Relaxed surfaces of BiFeO3 (R3c)

Miller indices refer to the conventional cell with roughly a = 5.6 Å, c = 13.9 Å. A slab's termination, or an adsorbate's site, needn't be the most stable one. Unless it was free, the lattice is the bulk crystal's, which may come from another functional.

A (11-20) slab with CO added as an adsorbate (12 Bi, 1 C, 12 Fe and 37 O atoms), relaxed in r2SCAN+U with the first 18 atoms held:
62
Lattice="-5.5266 7.9429 0 -5.7682 -7.9429 0 0 0 22.6247" pbc="T T F"
O -7.206 1.783 6.053
O -3.936 1.853 6.127
O -7.607 -2.026 6.152
O -9.907 1.732 6.512
O -6.093 4.202 6.656
Fe -5.558 2.381 6.847
Bi -8.534 3.338 6.865
O -6.438 -4.307 6.953
Bi -8.508 -3.771 7.068
Bi -8.203 0.124 7.11
O -0.769 -0.179 7.164
Bi -3.1 0.217 7.243
Fe -6.009 -6.135 7.449
Fe -6.117 -2.265 7.411
Fe -6.068 5.874 7.499
O -6.023 -0.33 7.645
O -2.164 1.815 8.32
O -7.95 2.206 8.548
O -4.666 -2.892 8.609
O -4.606 5.393 8.596
O -4.971 2.168 8.703
O -1.866 -2.385 8.804
O -7.626 -2.563 8.882
O -5.278 -5.966 9.3
O -3.696 -0.196 9.485
O -9.236 -0.136 9.655
Bi -5.835 0.115 9.787
Fe -3.384 -2.2 9.889
Bi -5.632 3.934 9.95
Bi -6.019 -3.761 10.126
Fe -9.052 -2.038 10.068
Fe -8.976 1.802 10.109
Fe -3.224 1.939 10.061
Bi -0.258 0.016 10.164
O -3.476 3.83 10.499
O -3.777 -4.166 10.766
O -5.276 -1.782 11.057
O -5.159 5.884 11.134
O -1.872 1.308 11.268
O -4.792 1.645 11.308
O -7.842 1.556 11.636
O -2.399 -2.08 11.788
O -8.176 -1.799 11.837
O -10.608 0.681 12.003
Fe -6.224 1.811 12.515
Fe -6.308 -5.835 12.635
O -6.283 -3.921 12.629
Bi -3.314 -3.865 12.822
Bi -3.375 -0.275 12.835
Fe -6.025 5.586 12.789
O -6.474 3.731 12.915
Fe -6.06 -1.778 13.023
Bi -8.532 -3.506 13.209
Bi -9.047 -0.303 13.348
O -5.888 0.144 13.282
O -4.271 -2.073 13.705
O -4.406 5.837 13.736
O -1.406 -0.948 13.993
O -1.699 1.227 14.187
O -7.491 -2.044 14.277
C -0.896 0.223 14.388
O -11.033 0.351 14.817

A (11-20) slab with CO added as an adsorbate (12 Bi, 1 C, 12 Fe and 37 O atoms), relaxed in r2SCAN+U with the first 18 atoms held:
62
Lattice="-5.5266 7.9429 0 -5.7682 -7.9429 0 0 0 22.6247" pbc="T T F"
O -7.206 1.783 6.053
O -3.936 1.853 6.127
O -7.607 -2.026 6.152
O -9.907 1.732 6.512
O -6.093 4.202 6.656
Fe -5.558 2.381 6.847
Bi -8.534 3.338 6.865
O -6.438 -4.307 6.953
Bi -8.508 -3.771 7.068
Bi -8.203 0.124 7.11
O -0.769 -0.179 7.164
Bi -3.1 0.217 7.243
Fe -6.009 -6.135 7.449
Fe -6.117 -2.265 7.411
Fe -6.068 5.874 7.499
O -6.023 -0.33 7.645
O -2.164 1.815 8.32
O -7.95 2.206 8.548
O -4.643 -2.795 8.517
O -4.552 5.398 8.565
O -4.98 2.181 8.739
O -7.54 -2.542 8.764
O -1.814 -2.415 8.825
O -5.264 -5.926 9.222
O -3.651 -0.172 9.445
O -9.128 -0.135 9.526
Fe -3.34 -2.157 9.915
Bi -5.789 0.153 9.88
Fe -8.926 -2.019 10.047
Fe -3.194 1.922 10.02
Bi -5.59 4.011 9.974
Bi -0.099 0.004 10.129
Bi -5.901 -3.852 10.181
Fe -8.946 1.808 10.18
O -3.358 3.812 10.448
O -3.763 -4.133 10.693
O -5.154 -1.798 11.063
O -4.926 5.955 11.117
O -1.813 1.217 11.25
O -4.639 1.566 11.365
O -7.518 1.738 11.399
O -2.264 -2.121 11.675
O -7.921 -1.75 11.68
O -10.315 1.035 11.703
O -6.199 -4.339 12.47
Fe -6.088 1.91 12.544
Fe -6.263 -6.271 12.794
Bi -3.112 -3.773 12.767
Fe -5.776 5.749 12.822
Bi -2.916 0.015 12.904
O -6.266 3.825 12.926
Fe -5.745 -1.665 12.983
Bi -8.306 -3.864 13.064
O -0.875 -0.429 13.304
O -6.109 0.185 13.299
Bi -8.551 -0.62 13.378
O -4.104 -2.115 13.735
O -4.185 5.775 13.812
O -2.108 1.921 13.862
O -7.239 -2.224 14.111
C -5.442 -6.283 14.995
O -5.495 -6.382 16.115

A (11-20) slab with H2O added as an adsorbate (12 Bi, 12 Fe, 2 H and 37 O atoms), relaxed in r2SCAN+U with the first 18 atoms held:
63
Lattice="-5.5266 7.9429 0 -5.7682 -7.9429 0 0 0 22.6247" pbc="T T F"
O -7.206 1.783 6.053
O -3.936 1.853 6.127
O -7.607 -2.026 6.152
O -9.907 1.732 6.512
O -6.093 4.202 6.656
Fe -5.558 2.381 6.847
Bi -8.534 3.338 6.865
O -6.438 -4.307 6.953
Bi -8.508 -3.771 7.068
Bi -8.203 0.124 7.11
O -0.769 -0.179 7.164
Bi -3.1 0.217 7.243
Fe -6.009 -6.135 7.449
Fe -6.117 -2.265 7.411
Fe -6.068 5.874 7.499
O -6.023 -0.33 7.645
O -2.164 1.815 8.32
O -7.95 2.206 8.548
O -4.629 -2.836 8.442
O -4.565 5.434 8.58
O -4.986 2.187 8.704
O -7.535 -2.501 8.781
O -1.845 -2.4 8.789
O -5.257 -5.981 9.229
O -3.644 -0.149 9.474
O -9.191 -0.141 9.591
Fe -3.387 -2.219 9.832
Bi -5.782 0.167 9.854
Bi -5.55 3.969 9.962
Fe -8.918 -2.045 10.114
Bi -0.079 -0.025 10.146
Fe -8.953 1.805 10.147
Fe -3.151 1.94 10.063
Bi -5.976 -3.901 10.171
O -3.359 3.845 10.375
O -3.827 -4.179 10.647
O -5.154 -1.782 10.941
O -4.945 5.936 11.164
O -1.771 1.486 11.317
O -4.717 1.691 11.304
O -7.651 1.839 11.515
O -2.337 -2.249 11.655
O -7.913 -1.674 11.729
O -10.375 0.957 11.833
O -6.183 -3.877 12.418
Fe -6.118 1.855 12.556
Bi -3.141 -3.975 12.71
Bi -3.243 -0.433 12.748
Fe -5.931 -1.857 12.847
Fe -5.82 5.677 12.847
Fe -6.403 -6.642 12.858
O -6.364 3.781 13
O -6.07 0.079 13.157
Bi -8.149 -3.987 13.268
O -1.108 -0.535 13.305
Bi -8.629 -0.648 13.449
O -4.16 -2.132 13.658
O -4.285 5.805 13.87
O -7.238 -5.702 14.232
O -7.321 -2.228 14.229
H -2.498 1.316 14.805
O -3.315 0.683 14.909
H -3.175 0.09 15.654

A (11-20) slab with H2O added as an adsorbate (12 Bi, 12 Fe, 2 H and 37 O atoms), relaxed in r2SCAN+U with the first 18 atoms held:
63
Lattice="-5.5266 7.9429 0 -5.7682 -7.9429 0 0 0 22.6247" pbc="T T F"
O -7.206 1.783 6.053
O -3.936 1.853 6.127
O -7.607 -2.026 6.152
O -9.907 1.732 6.512
O -6.093 4.202 6.656
Fe -5.558 2.381 6.847
Bi -8.534 3.338 6.865
O -6.438 -4.307 6.953
Bi -8.508 -3.771 7.068
Bi -8.203 0.124 7.11
O -0.769 -0.179 7.164
Bi -3.1 0.217 7.243
Fe -6.009 -6.135 7.449
Fe -6.117 -2.265 7.411
Fe -6.068 5.874 7.499
O -6.023 -0.33 7.645
O -2.164 1.815 8.32
O -7.95 2.206 8.548
O -4.634 -2.838 8.446
O -4.559 5.441 8.582
O -4.991 2.19 8.725
O -7.535 -2.53 8.772
O -1.841 -2.418 8.782
O -5.235 -5.959 9.22
O -3.682 -0.171 9.453
O -9.103 -0.113 9.623
Fe -3.391 -2.194 9.817
Bi -5.806 0.169 9.874
Fe -3.201 1.942 10.011
Bi -5.573 4.019 9.99
Fe -8.919 -2.019 10.072
Bi -5.935 -3.909 10.174
Bi -0.081 0.026 10.175
Fe -8.907 1.812 10.202
O -3.368 3.836 10.402
O -3.766 -4.154 10.641
O -5.184 -1.831 10.981
O -1.801 1.332 11.192
O -4.912 5.953 11.163
O -4.695 1.627 11.308
O -2.351 -2.108 11.58
O -7.581 1.89 11.603
O -7.907 -1.749 11.709
O -10.396 1.074 11.798
O -6.233 -4.236 12.451
Bi -3.034 -3.944 12.69
Bi -3.048 -0.375 12.722
Fe -5.968 1.882 12.657
Fe -6.469 -6.277 12.762
Fe -5.819 -1.858 12.897
O -6.329 3.929 12.895
Fe -5.717 5.793 12.891
Bi -8.349 -3.807 13.106
O -6.165 0.032 13.146
O -1.006 -0.449 13.292
Bi -8.484 -0.552 13.394
O -4.081 -2.108 13.653
O -4.172 5.865 13.891
O -2.099 2.091 13.958
O -7.256 -2.234 14.161
O -4.585 2.025 14.331
H -3.535 1.968 14.256
H -4.85 1.457 15.061

A (11-20) slab with H2O added as an adsorbate (12 Bi, 12 Fe, 2 H and 37 O atoms), relaxed in r2SCAN+U with the first 18 atoms held:
63
Lattice="-5.5266 7.9429 0 -5.7682 -7.9429 0 0 0 22.6247" pbc="T T F"
O -7.206 1.783 6.053
O -3.936 1.853 6.127
O -7.607 -2.026 6.152
O -9.907 1.732 6.512
O -6.093 4.202 6.656
Fe -5.558 2.381 6.847
Bi -8.534 3.338 6.865
O -6.438 -4.307 6.953
Bi -8.508 -3.771 7.068
Bi -8.203 0.124 7.11
O -0.769 -0.179 7.164
Bi -3.1 0.217 7.243
Fe -6.009 -6.135 7.449
Fe -6.117 -2.265 7.411
Fe -6.068 5.874 7.499
O -6.023 -0.33 7.645
O -2.164 1.815 8.32
O -7.95 2.206 8.548
O -4.631 -2.794 8.491
O -4.545 5.417 8.563
O -4.983 2.173 8.743
O -7.535 -2.537 8.766
O -1.796 -2.403 8.857
O -5.276 -5.959 9.223
O -3.676 -0.186 9.427
O -9.048 -0.128 9.545
Bi -5.778 0.17 9.838
Fe -3.35 -2.174 9.927
Fe -3.229 1.956 9.99
Bi -5.582 4.064 9.978
Fe -8.901 -1.99 10.066
Bi -5.913 -3.891 10.176
Bi -0.171 0.055 10.225
Fe -8.95 1.776 10.162
O -3.345 3.836 10.429
O -3.775 -4.141 10.633
O -5.149 -1.802 11.038
O -4.906 5.949 11.136
O -1.89 1.213 11.207
O -4.64 1.594 11.377
O -7.593 1.939 11.499
O -2.27 -2.194 11.734
O -7.878 -1.75 11.725
O -10.289 1.076 11.681
O -6.191 -4.32 12.437
Fe -6.071 1.907 12.56
Bi -3.023 -3.976 12.678
Fe -5.901 -1.639 12.839
Fe -5.801 5.742 12.822
Bi -2.8 0.195 12.894
Bi -8.255 -3.899 13.046
O -6.252 3.804 12.993
Fe -5.953 -6.23 13.107
O -0.786 -0.37 13.204
O -6.144 0.181 13.263
Bi -8.645 -0.631 13.468
O -4.297 -2.21 13.842
O -4.232 5.746 13.848
O -1.978 1.937 13.897
O -7.251 -2.248 14.138
O -4.57 -6.09 14.397
H -4.626 -2.512 14.697
H -4.876 -5.963 15.301

A (11-20) slab (12 Bi, 12 Fe and 36 O atoms), relaxed in r2SCAN+U with the first 18 atoms held:
60
Lattice="-5.5266 7.9429 0 -5.7682 -7.9429 0 0 0 22.6247" pbc="T T F"
O -7.206 1.783 6.053
O -3.936 1.853 6.127
O -7.607 -2.026 6.152
O -9.907 1.732 6.512
O -6.093 4.202 6.656
Fe -5.558 2.381 6.847
Bi -8.534 3.338 6.865
O -6.438 -4.307 6.953
Bi -8.508 -3.771 7.068
Bi -8.203 0.124 7.11
O -0.769 -0.179 7.164
Bi -3.1 0.217 7.243
Fe -6.009 -6.135 7.449
Fe -6.117 -2.265 7.411
Fe -6.068 5.874 7.499
O -6.023 -0.33 7.645
O -2.164 1.815 8.32
O -7.95 2.206 8.548
O -4.636 -2.798 8.503
O -4.553 5.409 8.574
O -4.982 2.183 8.734
O -7.534 -2.541 8.769
O -1.815 -2.4 8.825
O -5.257 -5.933 9.225
O -3.659 -0.163 9.443
O -9.124 -0.141 9.53
Fe -3.35 -2.145 9.894
Bi -5.8 0.165 9.878
Fe -3.186 1.91 10.027
Bi -5.563 4.002 9.974
Fe -8.897 -2.029 10.08
Bi -0.064 -0.03 10.115
Bi -5.897 -3.861 10.175
Fe -8.942 1.808 10.181
O -3.347 3.807 10.433
O -3.75 -4.125 10.683
O -5.159 -1.794 11.047
O -4.902 5.949 11.142
O -1.807 1.205 11.24
O -4.649 1.577 11.361
O -7.518 1.751 11.396
O -2.304 -2.065 11.679
O -7.883 -1.706 11.692
O -10.306 1.008 11.718
O -6.164 -4.365 12.454
Fe -6.095 1.909 12.546
Fe -6.307 -6.329 12.731
Bi -3.127 -3.768 12.756
Fe -5.745 5.732 12.848
Bi -2.921 -0.097 12.91
O -6.31 3.838 12.922
Fe -5.778 -1.649 12.954
Bi -8.237 -3.945 13.124
O -0.867 -0.451 13.315
O -6.112 0.19 13.302
Bi -8.568 -0.66 13.421
O -4.103 -2.064 13.71
O -2.007 1.938 13.898
O -4.18 5.729 13.851
O -7.217 -2.252 14.125
